Relaxed structures from a DFT study of an adlayer of NH2 on Mo(111)

They can include metastable forms and reference structures, such as a clean host or a free molecule. Learned potentials proposed many of the starting structures, and made any amorphous part.

A slab (H32Mo84N16), relaxed in rev-vdW-DF2 with the first 42 atoms held:
132
Lattice="11.7814 0 0 -5.8907 10.203 0 0 0 25" pbc="T T F"
Mo 9.257 0.486 6
Mo 1.683 1.943 6
Mo 5.891 3.401 6
Mo -1.683 4.859 6
Mo 2.525 6.316 6
Mo 6.732 7.774 6
Mo -0.841 9.231 6
Mo 6.732 0.972 6.909
Mo -0.841 2.429 6.909
Mo 3.366 3.887 6.909
Mo 7.574 5.344 6.909
Mo 0 6.802 6.909
Mo 4.208 8.26 6.909
Mo -3.366 9.717 6.909
Mo 0 0 7.818
Mo 4.208 1.458 7.818
Mo 8.415 2.915 7.818
Mo 0.842 4.373 7.818
Mo 5.049 5.83 7.818
Mo -2.525 7.288 7.818
Mo 1.683 8.745 7.818
Mo 9.257 0.486 8.727
Mo 1.683 1.943 8.727
Mo 5.891 3.401 8.727
Mo -1.683 4.859 8.727
Mo 2.525 6.316 8.727
Mo 6.732 7.774 8.727
Mo -0.841 9.231 8.727
Mo 6.732 0.972 9.636
Mo -0.841 2.429 9.636
Mo 3.366 3.887 9.636
Mo 7.574 5.344 9.636
Mo 0 6.802 9.636
Mo 4.208 8.26 9.636
Mo -3.366 9.717 9.636
Mo 0 0 10.545
Mo 4.208 1.458 10.545
Mo 8.415 2.915 10.545
Mo 0.842 4.373 10.545
Mo 5.049 5.83 10.545
Mo -2.525 7.288 10.545
Mo 1.683 8.745 10.545
Mo 2.51 6.317 11.44
Mo 9.26 0.498 11.484
Mo 1.667 1.942 11.488
Mo 5.89 3.385 11.46
Mo -1.687 4.854 11.488
Mo 6.739 7.792 11.453
Mo -0.835 9.235 11.481
Mo 3.354 3.884 12.315
Mo 7.583 5.342 12.305
Mo 4.206 8.272 12.329
Mo 6.736 0.982 12.377
Mo -0.862 2.445 12.385
Mo 0.006 6.8 12.378
Mo -3.363 9.739 12.384
Mo 5.046 5.81 13.22
Mo 4.206 1.456 13.327
Mo 8.407 2.903 13.333
Mo 0.812 4.366 13.306
Mo -2.502 7.277 13.295
Mo 1.691 8.744 13.303
Mo -0.001 0.017 13.354
Mo 5.874 3.411 14.099
Mo 2.558 6.268 14.07
Mo 6.718 7.747 14.091
Mo 9.259 0.557 14.22
Mo 1.65 2.02 14.161
Mo -1.718 4.893 14.203
Mo -0.843 9.258 14.158
Mo 7.476 5.381 15.003
Mo 4.236 8.175 14.998
Mo 3.362 3.953 15.085
Mo -3.361 9.67 15.099
Mo 6.765 0.889 15.188
Mo -0.905 2.43 15.215
Mo 0.038 6.846 15.179
Mo 1.818 8.623 15.803
Mo 0.924 4.559 15.934
Mo 5.107 5.836 15.914
Mo -2.604 7.375 15.941
Mo -5.799 10.129 15.969
Mo 4.124 1.492 16.069
Mo 8.157 3.065 16.136
H 1.608 1.993 16.511
H 5.697 3.263 16.512
H -1.676 4.921 16.481
N 2.015 1.033 16.57
N 6.127 2.329 16.648
N -1.731 3.878 16.587
N -0.798 8.001 16.838
H -0.699 9.02 16.835
H 2.466 6.282 16.883
N 1.495 6.63 16.889
N -4.277 8.683 16.946
N 7.215 4.801 17.048
H 6.924 7.84 17.047
N 4.425 9.028 16.963
N -0.668 1.468 17.144
N 3.578 3.241 17.149
N 1.34 10.16 17.12
H -1.349 3.701 17.523
H 3.762 9.638 17.452
H 7.963 0.516 17.585
H 2.13 0.776 17.562
H 10.206 1.417 17.645
H 6.11 2.046 17.637
H 2.675 3.311 17.645
H 6.436 4.488 17.636
H 7.854 5.445 17.629
H 4.732 8.288 17.611
H 4.238 3.781 17.721
H 0.489 10.198 17.719
H 0.006 1.912 17.773
H -0.613 7.646 17.785
N 4.764 6.195 17.911
N -2.743 6.497 17.941
H 1.144 6.718 17.853
H -3.991 8.999 17.885
N 4.427 0.591 18.006
N 0.868 4.104 17.978
N 8.502 2.327 18.135
H -1.832 9.864 18.231
H -1.936 5.956 18.277
H 3.918 6.533 18.378
H 0.498 3.348 18.564
H 1.212 4.812 18.634
H 5.482 6.068 18.63
H 7.679 2.127 18.719
H 9.048 2.977 18.714
H -2.911 7.209 18.661
H 4.173 1.201 18.792

A slab (H42Mo84N21), relaxed in rev-vdW-DF2 with the first 42 atoms held:
147
Lattice="11.7814 0 0 -5.8907 10.203 0 0 0 25" pbc="T T F"
Mo 9.257 0.486 6
Mo 1.683 1.943 6
Mo 5.891 3.401 6
Mo -1.683 4.859 6
Mo 2.525 6.316 6
Mo 6.732 7.774 6
Mo -0.841 9.231 6
Mo 6.732 0.972 6.909
Mo -0.841 2.429 6.909
Mo 3.366 3.887 6.909
Mo 7.574 5.344 6.909
Mo 0 6.802 6.909
Mo 4.208 8.26 6.909
Mo -3.366 9.717 6.909
Mo 0 0 7.818
Mo 4.208 1.458 7.818
Mo 8.415 2.915 7.818
Mo 0.842 4.373 7.818
Mo 5.049 5.83 7.818
Mo -2.525 7.288 7.818
Mo 1.683 8.745 7.818
Mo 9.257 0.486 8.727
Mo 1.683 1.943 8.727
Mo 5.891 3.401 8.727
Mo -1.683 4.859 8.727
Mo 2.525 6.316 8.727
Mo 6.732 7.774 8.727
Mo -0.841 9.231 8.727
Mo 6.732 0.972 9.636
Mo -0.841 2.429 9.636
Mo 3.366 3.887 9.636
Mo 7.574 5.344 9.636
Mo 0 6.802 9.636
Mo 4.208 8.26 9.636
Mo -3.366 9.717 9.636
Mo 0 0 10.545
Mo 4.208 1.458 10.545
Mo 8.415 2.915 10.545
Mo 0.842 4.373 10.545
Mo 5.049 5.83 10.545
Mo -2.525 7.288 10.545
Mo 1.683 8.745 10.545
Mo 9.252 0.488 11.468
Mo 1.681 1.95 11.474
Mo 5.887 3.403 11.47
Mo -1.683 4.866 11.473
Mo 2.521 6.318 11.473
Mo 6.729 7.779 11.47
Mo -0.845 9.236 11.471
Mo 6.723 0.984 12.347
Mo -0.849 2.446 12.346
Mo 7.567 5.363 12.348
Mo 4.2 8.274 12.348
Mo 3.358 3.899 12.354
Mo -0.007 6.815 12.36
Mo -3.372 9.732 12.351
Mo 4.204 1.448 13.303
Mo 8.412 2.911 13.276
Mo 0.839 4.37 13.309
Mo 5.049 5.822 13.279
Mo -2.528 7.288 13.292
Mo 1.677 8.734 13.285
Mo 5.884 10.198 13.282
Mo 9.235 0.526 14.129
Mo 1.657 1.976 14.127
Mo 5.882 3.445 14.13
Mo -1.711 4.9 14.133
Mo 2.512 6.357 14.137
Mo 6.707 7.815 14.134
Mo -0.858 9.259 14.133
Mo 6.734 0.953 15.113
Mo -0.852 2.417 15.118
Mo 3.378 3.863 15.128
Mo 7.578 5.329 15.125
Mo 4.205 8.232 15.12
Mo -3.377 9.718 15.138
Mo 0.001 6.786 15.161
Mo -0.014 0.064 16.039
Mo 4.183 1.476 16.034
Mo 8.393 2.978 16.029
Mo 0.832 4.392 16.028
Mo 5.021 5.88 16.03
Mo -2.533 7.35 16.043
Mo 1.634 8.784 16.04
H 9.216 0.549 16.353
H 1.656 2.031 16.44
H 5.872 3.47 16.38
H -1.704 4.936 16.412
H 2.492 6.368 16.423
H 6.685 7.845 16.382
N 6.234 2.491 16.501
N -1.394 3.939 16.52
N 2.861 5.393 16.531
N 7.034 6.86 16.506
H -0.88 9.305 16.459
N 3.67 9.765 16.488
N 1.956 1.034 16.563
N -0.538 8.32 16.583
N 7.058 0.225 17.094
N -0.668 1.638 17.095
N 3.714 3.116 17.11
N 7.835 4.577 17.111
N 0.276 5.988 17.144
N 4.465 7.484 17.108
N -3.183 8.923 17.113
H 6.202 2.265 17.503
H -1.227 3.769 17.52
H 2.834 5.154 17.53
H 7.101 6.679 17.512
H 3.733 9.594 17.496
H 6.194 0.317 17.648
H 7.822 0.675 17.629
H 2.16 0.848 17.554
H 10.235 1.514 17.628
H 4.478 3.574 17.638
H -0.459 8.101 17.582
H -4.058 8.787 17.645
H -0.044 2.237 17.654
H 2.846 3.216 17.66
H 6.978 4.466 17.677
H 8.577 5.014 17.681
H -0.584 5.885 17.707
H 1.015 6.438 17.708
H 3.61 7.373 17.677
H 5.202 7.939 17.673
H -2.563 9.518 17.681
N 4.431 0.767 18.098
N 8.646 2.205 18.112
N 1.093 3.653 18.079
N 5.309 5.111 18.105
N -2.278 6.548 18.107
N 1.937 8.009 18.106
N 6.101 9.474 18.112
H 7.771 2.299 18.648
H 1.368 2.786 18.558
H 4.431 5.208 18.638
H 2.558 8.63 18.648
H -1.146 10.126 18.593
H 9.278 2.813 18.653
H 5.933 5.723 18.654
H -3.15 6.644 18.65
H -1.651 7.153 18.66
H 1.07 8.091 18.66
H 5.233 9.588 18.659
H -5.034 10.068 18.651
H 4.268 1.472 18.822
H 0.86 4.319 18.82

A slab (H42Mo84N21), relaxed in rev-vdW-DF2 with the first 42 atoms held:
147
Lattice="11.7814 0 0 -5.8907 10.203 0 0 0 25" pbc="T T F"
Mo 9.257 0.486 6
Mo 1.683 1.943 6
Mo 5.891 3.401 6
Mo -1.683 4.859 6
Mo 2.525 6.316 6
Mo 6.732 7.774 6
Mo -0.841 9.231 6
Mo 6.732 0.972 6.909
Mo -0.841 2.429 6.909
Mo 3.366 3.887 6.909
Mo 7.574 5.344 6.909
Mo 0 6.802 6.909
Mo 4.208 8.26 6.909
Mo -3.366 9.717 6.909
Mo 0 0 7.818
Mo 4.208 1.458 7.818
Mo 8.415 2.915 7.818
Mo 0.842 4.373 7.818
Mo 5.049 5.83 7.818
Mo -2.525 7.288 7.818
Mo 1.683 8.745 7.818
Mo 9.257 0.486 8.727
Mo 1.683 1.943 8.727
Mo 5.891 3.401 8.727
Mo -1.683 4.859 8.727
Mo 2.525 6.316 8.727
Mo 6.732 7.774 8.727
Mo -0.841 9.231 8.727
Mo 6.732 0.972 9.636
Mo -0.841 2.429 9.636
Mo 3.366 3.887 9.636
Mo 7.574 5.344 9.636
Mo 0 6.802 9.636
Mo 4.208 8.26 9.636
Mo -3.366 9.717 9.636
Mo 0 0 10.545
Mo 4.208 1.458 10.545
Mo 8.415 2.915 10.545
Mo 0.842 4.373 10.545
Mo 5.049 5.83 10.545
Mo -2.525 7.288 10.545
Mo 1.683 8.745 10.545
Mo 9.254 0.489 11.47
Mo 1.68 1.947 11.47
Mo 5.888 3.404 11.47
Mo -1.686 4.862 11.47
Mo 2.522 6.32 11.47
Mo 6.73 7.777 11.47
Mo -0.844 9.235 11.47
Mo 6.725 0.985 12.352
Mo -0.849 2.443 12.352
Mo 3.359 3.9 12.352
Mo 7.567 5.358 12.352
Mo -0.007 6.816 12.352
Mo 4.2 8.273 12.352
Mo -3.373 9.731 12.352
Mo 4.204 1.451 13.285
Mo 8.412 2.909 13.285
Mo 0.838 4.366 13.285
Mo 5.045 5.824 13.285
Mo -2.528 7.281 13.285
Mo 1.679 8.739 13.285
Mo 5.887 10.196 13.285
Mo 9.238 0.522 14.135
Mo 1.664 1.98 14.135
Mo 5.872 3.437 14.134
Mo -1.702 4.895 14.135
Mo 2.505 6.352 14.135
Mo 6.713 7.81 14.135
Mo -0.861 9.267 14.135
Mo 6.732 0.954 15.132
Mo -0.842 2.411 15.132
Mo 3.366 3.869 15.132
Mo 7.573 5.327 15.132
Mo 0 6.785 15.132
Mo 4.207 8.242 15.132
Mo -3.366 9.7 15.132
Mo -0.023 0.046 16.031
Mo 4.185 1.503 16.031
Mo 8.392 2.961 16.031
Mo 0.819 4.419 16.03
Mo 5.026 5.876 16.03
Mo -2.548 7.334 16.031
Mo 1.66 8.791 16.031
H 9.226 0.555 16.419
H 1.652 2.013 16.419
H 5.859 3.47 16.419
H -1.715 4.927 16.418
H 2.492 6.385 16.418
H 6.7 7.843 16.418
H -0.873 9.3 16.419
N 1.992 1.026 16.53
N 6.199 2.483 16.53
N -1.375 3.94 16.53
N 2.833 5.398 16.53
N 7.041 6.856 16.53
N -0.533 8.313 16.53
N 3.675 9.771 16.53
N 6.996 0.187 17.117
N -0.578 1.645 17.117
N 3.63 3.103 17.117
N 7.837 4.56 17.117
N 0.263 6.018 17.117
N 4.47 7.475 17.117
N -3.103 8.933 17.117
H 2.061 0.834 17.535
H 6.269 2.291 17.535
H -1.305 3.748 17.534
H 2.902 5.207 17.534
H 7.109 6.664 17.534
H -0.464 8.121 17.534
H 3.744 9.579 17.535
H 6.139 0.08 17.684
H 7.735 0.63 17.685
H 10.348 1.538 17.684
H 0.162 2.088 17.685
H 2.774 2.995 17.684
H 4.369 3.546 17.685
H 6.981 4.452 17.684
H 8.577 5.004 17.685
H -0.593 5.91 17.684
H 1.002 6.461 17.685
H 3.614 7.367 17.684
H 5.21 7.918 17.685
H -3.959 8.825 17.684
H -2.363 9.376 17.685
N 4.459 0.712 18.1
N 8.667 2.17 18.1
N 1.093 3.627 18.1
N 5.3 5.085 18.1
N -2.274 6.542 18.101
N 1.934 8 18.101
N 6.142 9.457 18.101
H 3.589 0.805 18.646
H 5.081 1.328 18.647
H 7.797 2.263 18.647
H 9.289 2.785 18.646
H 0.223 3.722 18.646
H 1.716 4.242 18.646
H 4.429 5.179 18.646
H 5.923 5.7 18.646
H -3.144 6.636 18.646
H -1.652 7.158 18.646
H 1.063 8.092 18.646
H 2.556 8.616 18.647
H 5.272 9.55 18.647
H -5.017 10.073 18.647

A slab (H42Mo84N21), relaxed in rev-vdW-DF2 with the first 42 atoms held:
147
Lattice="11.7814 0 0 -5.8907 10.203 0 0 0 25" pbc="T T F"
Mo 9.257 0.486 6
Mo 1.683 1.943 6
Mo 5.891 3.401 6
Mo -1.683 4.859 6
Mo 2.525 6.316 6
Mo 6.732 7.774 6
Mo -0.841 9.231 6
Mo 6.732 0.972 6.909
Mo -0.841 2.429 6.909
Mo 3.366 3.887 6.909
Mo 7.574 5.344 6.909
Mo 0 6.802 6.909
Mo 4.208 8.26 6.909
Mo -3.366 9.717 6.909
Mo 0 0 7.818
Mo 4.208 1.458 7.818
Mo 8.415 2.915 7.818
Mo 0.842 4.373 7.818
Mo 5.049 5.83 7.818
Mo -2.525 7.288 7.818
Mo 1.683 8.745 7.818
Mo 9.257 0.486 8.727
Mo 1.683 1.943 8.727
Mo 5.891 3.401 8.727
Mo -1.683 4.859 8.727
Mo 2.525 6.316 8.727
Mo 6.732 7.774 8.727
Mo -0.841 9.231 8.727
Mo 6.732 0.972 9.636
Mo -0.841 2.429 9.636
Mo 3.366 3.887 9.636
Mo 7.574 5.344 9.636
Mo 0 6.802 9.636
Mo 4.208 8.26 9.636
Mo -3.366 9.717 9.636
Mo 0 0 10.545
Mo 4.208 1.458 10.545
Mo 8.415 2.915 10.545
Mo 0.842 4.373 10.545
Mo 5.049 5.83 10.545
Mo -2.525 7.288 10.545
Mo 1.683 8.745 10.545
Mo 9.253 0.492 11.474
Mo 1.679 1.949 11.474
Mo 5.887 3.407 11.474
Mo -1.687 4.864 11.474
Mo 2.521 6.322 11.474
Mo 6.728 7.779 11.474
Mo -0.845 9.237 11.474
Mo 6.724 0.987 12.348
Mo -0.849 2.445 12.347
Mo 3.358 3.902 12.347
Mo 7.566 5.36 12.348
Mo -0.008 6.817 12.348
Mo 4.2 8.275 12.347
Mo -3.374 9.732 12.348
Mo 4.205 1.45 13.302
Mo 8.412 2.908 13.303
Mo 0.838 4.365 13.303
Mo 5.046 5.823 13.302
Mo -2.528 7.281 13.303
Mo 1.68 8.738 13.302
Mo 5.888 10.196 13.302
Mo 9.236 0.525 14.126
Mo 1.662 1.983 14.126
Mo 5.87 3.441 14.126
Mo -1.704 4.898 14.126
Mo 2.504 6.356 14.126
Mo 6.711 7.813 14.126
Mo -0.862 9.271 14.126
Mo 6.731 0.954 15.12
Mo -0.842 2.411 15.12
Mo 3.365 3.868 15.119
Mo 7.573 5.327 15.12
Mo -0.001 6.784 15.12
Mo 4.207 8.242 15.12
Mo -3.367 9.699 15.12
Mo -0.018 0.035 16.041
Mo 4.189 1.492 16.041
Mo 8.396 2.95 16.041
Mo 0.822 4.407 16.041
Mo 5.031 5.865 16.041
Mo -2.544 7.323 16.042
Mo 1.664 8.78 16.041
H 9.224 0.557 16.39
H 1.65 2.015 16.39
H 5.858 3.472 16.39
H -1.716 4.93 16.39
H 2.491 6.388 16.39
H 6.7 7.845 16.39
H -0.874 9.303 16.39
N 1.988 1.028 16.519
N 6.196 2.485 16.518
N -1.378 3.943 16.518
N 2.83 5.4 16.517
N 7.037 6.858 16.519
N -0.536 8.315 16.518
N 3.671 9.773 16.518
N 6.991 0.195 17.097
N -0.582 1.653 17.097
N 3.625 3.11 17.096
N 7.832 4.568 17.097
N 0.259 6.025 17.097
N 4.466 7.483 17.096
N -3.107 8.94 17.097
H 2.073 0.816 17.523
H 6.279 2.273 17.522
H -1.295 3.73 17.521
H 2.912 5.188 17.521
H 7.121 6.646 17.522
H -0.452 8.104 17.522
H 3.756 9.562 17.522
H 6.099 0.264 17.607
H 7.646 0.803 17.611
H 10.307 1.722 17.607
H 0.072 2.261 17.611
H 2.733 3.181 17.607
H 4.28 3.717 17.61
H 6.94 4.638 17.608
H 8.487 5.174 17.611
H -0.633 6.095 17.607
H 0.914 6.632 17.611
H 3.574 7.552 17.607
H 5.121 8.09 17.611
H -3.999 9.01 17.608
H -2.452 9.548 17.611
N 4.423 0.795 18.119
N 8.631 2.252 18.119
N 1.058 3.71 18.119
N 5.266 5.168 18.119
N -2.308 6.624 18.119
N 1.899 8.082 18.119
N 6.105 9.54 18.119
H 8.925 1.423 18.652
H 1.352 2.881 18.651
H 5.557 4.338 18.651
H -2.015 5.794 18.651
H 2.193 7.252 18.651
H 6.401 8.71 18.65
H -1.172 10.169 18.651
H -0.014 0.046 18.819
H 4.192 1.504 18.818
H 8.399 2.962 18.818
H 0.825 4.42 18.818
H 5.035 5.878 18.818
H -2.538 7.334 18.819
H 1.67 8.792 18.819
